Relaxed surfaces of CaFeSi (P4/nmm)

Miller indices refer to the conventional cell with roughly a = 4.1 Å, c = 6.8 Å. A slab's termination, or an adsorbate's site, needn't be the most stable one. Unless it was free, the lattice is the bulk crystal's, which may come from another functional.

A (001) slab (8 Ca, 8 Fe and 8 Si atoms), relaxed in RPBE:
24
Lattice="5.7168 0 0 0 5.8517 0 0 0 26.4266" pbc="T T F"
Ca 2.858 1.463 7.523
Ca 0 4.389 7.523
Si 0 1.463 8.613
Si 2.858 4.389 8.613
Fe 1.429 0 9.73
Fe 4.288 0 9.73
Fe 1.429 2.926 9.73
Fe 4.288 2.926 9.73
Si 2.858 1.463 10.868
Si 0 4.389 10.868
Ca 0 1.463 11.942
Ca 2.858 4.389 11.942
Ca 2.858 1.463 14.484
Ca 0 4.389 14.484
Si 0 1.463 15.559
Si 2.858 4.389 15.559
Fe 1.429 0 16.697
Fe 4.288 0 16.697
Fe 1.429 2.926 16.697
Fe 4.288 2.926 16.697
Si 2.858 1.463 17.813
Si 0 4.389 17.813
Ca 0 1.463 18.904
Ca 2.858 4.389 18.904

A (001) slab with O added as an adsorbate (8 Ca, 8 Fe, 1 O and 8 Si atoms, net moment 0.1 μB), relaxed in RPBE with the first 14 atoms held:
25
Lattice="5.7168 0 0 0 5.8517 0 0 0 26.4266" pbc="T T F"
Ca 2.858 1.463 6.266
Ca 0 4.389 6.266
Si 0 1.463 7.356
Si 2.858 4.389 7.356
Fe 1.429 0 8.479
Fe 4.288 0 8.479
Fe 1.429 2.926 8.479
Fe 4.288 2.926 8.479
Si 2.858 1.463 9.621
Si 0 4.389 9.621
Ca 0 1.463 10.694
Ca 2.858 4.389 10.694
Ca 2.858 1.463 13.233
Ca 0 4.389 13.233
Si 2.874 4.402 14.335
Si 5.706 1.443 14.351
Fe 1.449 2.911 15.387
Fe 4.286 2.927 15.452
Fe 1.433 5.847 15.468
Fe 4.299 5.834 15.514
Si 2.866 1.459 16.553
Si 0.014 4.369 16.561
Ca 0.019 1.672 17.724
Ca 2.683 4.367 17.731
O 0.358 4.002 18.222

A (001) slab with O added as an adsorbate (8 Ca, 8 Fe, 1 O and 8 Si atoms), relaxed in RPBE with the first 14 atoms held:
25
Lattice="5.7168 0 0 0 5.8517 0 0 0 26.4266" pbc="T T F"
Ca 2.858 1.463 6.266
Ca 0 4.389 6.266
Si 0 1.463 7.356
Si 2.858 4.389 7.356
Fe 1.429 0 8.479
Fe 4.288 0 8.479
Fe 1.429 2.926 8.479
Fe 4.288 2.926 8.479
Si 2.858 1.463 9.621
Si 0 4.389 9.621
Ca 0 1.463 10.694
Ca 2.858 4.389 10.694
Ca 2.858 1.463 13.233
Ca 0 4.389 13.233
Si 2.858 4.403 14.334
Si 0 1.442 14.353
Fe 1.44 2.92 15.419
Fe 4.277 2.92 15.419
Fe 1.426 5.84 15.492
Fe 4.291 5.84 15.492
Si 2.858 1.46 16.558
Si 0 4.372 16.564
Ca 0 1.678 17.738
Ca 2.858 4.363 17.712
O 0 4.006 18.245
